Relaxed surfaces of InSeSb (P3m1)

Miller indices refer to the conventional cell with roughly a = 4.1 Å, c = 13.8 Å. A slab's termination, or an adsorbate's site, needn't be the most stable one. Unless it was free, the lattice is the bulk crystal's, which may come from another functional.

A (0001) slab (2 In, 2 Sb and 2 Se atoms), relaxed in r2SCAN with the first 2 atoms held:
6
Lattice="4.0795 0 0 -2.0397 3.5329 0 0 0 24.7407" pbc="T T F"
Se 0 0 12.285
In 0 2.355 13.527
Sb 0 2.355 7.18
Sb 2.04 1.178 8.798
In 0 2.355 16.328
Se 0 0 17.566

A (11-20) slab (12 In, 12 Sb and 12 Se atoms), relaxed in r2SCAN with the first 12 atoms held:
36
Lattice="7.0659 0 0 0 13.886 0 0 0 24.5387" pbc="T T F"
In 2.355 1.41 11.249
Se 0 2.652 11.249
Sb 2.355 6.137 11.249
Sb 4.711 7.756 11.249
Se 0 11.252 11.249
In 2.355 12.494 11.249
In 5.888 1.41 13.289
Se 3.533 2.652 13.289
Sb 5.888 6.137 13.289
Sb 1.178 7.756 13.289
Se 3.533 11.252 13.289
In 5.888 12.494 13.289
Se 6.999 11.141 7.145
Se 7.021 2.766 7.158
Sb 3.045 5.621 7.354
Sb 4.011 8.279 7.354
In 2.009 1.394 7.572
In 1.995 12.489 7.593
Sb 5.491 6.363 8.828
Sb 1.57 7.537 8.833
In 5.961 1.415 9.131
In 5.959 12.491 9.133
Se 3.592 2.644 9.238
Se 3.599 11.249 9.244
Se 0.059 2.644 15.301
Se 0.066 11.249 15.294
In 2.428 1.415 15.408
In 2.426 12.491 15.406
Sb 1.958 6.363 15.711
Sb 5.103 7.537 15.706
In 5.528 12.489 16.946
In 5.542 1.394 16.967
Sb 6.577 5.621 17.184
Sb 0.478 8.279 17.184
Se 3.488 2.766 17.381
Se 3.466 11.141 17.393

A (01-15) slab (10 In, 10 Sb and 10 Se atoms), relaxed in r2SCAN with the first 19 atoms held:
30
Lattice="4.0795 0 0 -2.0397 22.4691 0 0 0 29.7859" pbc="T T F"
In 2.04 1.797 11.431
Sb 0 12.2 11.537
Se 2.04 4.416 11.91
Sb 2.04 10.273 12.082
In 2.04 0.065 13.634
In 0 4.575 13.614
Sb 2.04 14.977 13.72
Se 2.04 20.841 13.882
Se 0 7.194 14.094
Sb 0 13.051 14.265
In 0 2.843 15.818
In 2.04 7.352 15.797
Sb 0 17.755 15.903
Se 2.04 1.15 16.066
Se 2.04 9.971 16.277
Sb 2.04 15.828 16.448
In 2.04 5.62 18.001
In 0 10.13 17.981
Se 0 3.927 18.249
Sb 0.941 3.649 7.885
Sb 3.038 5.645 7.954
Sb 1.678 9.014 9.482
Se 0.113 1.784 9.645
Sb -0.427 7.159 10.355
Se 0.003 12.757 17.849
In 2.043 13.861 19.261
In -0.008 8.47 20.211
Se 2.032 6.794 20.445
In 2.03 11.543 21.297
Se -0.009 10.043 22.353
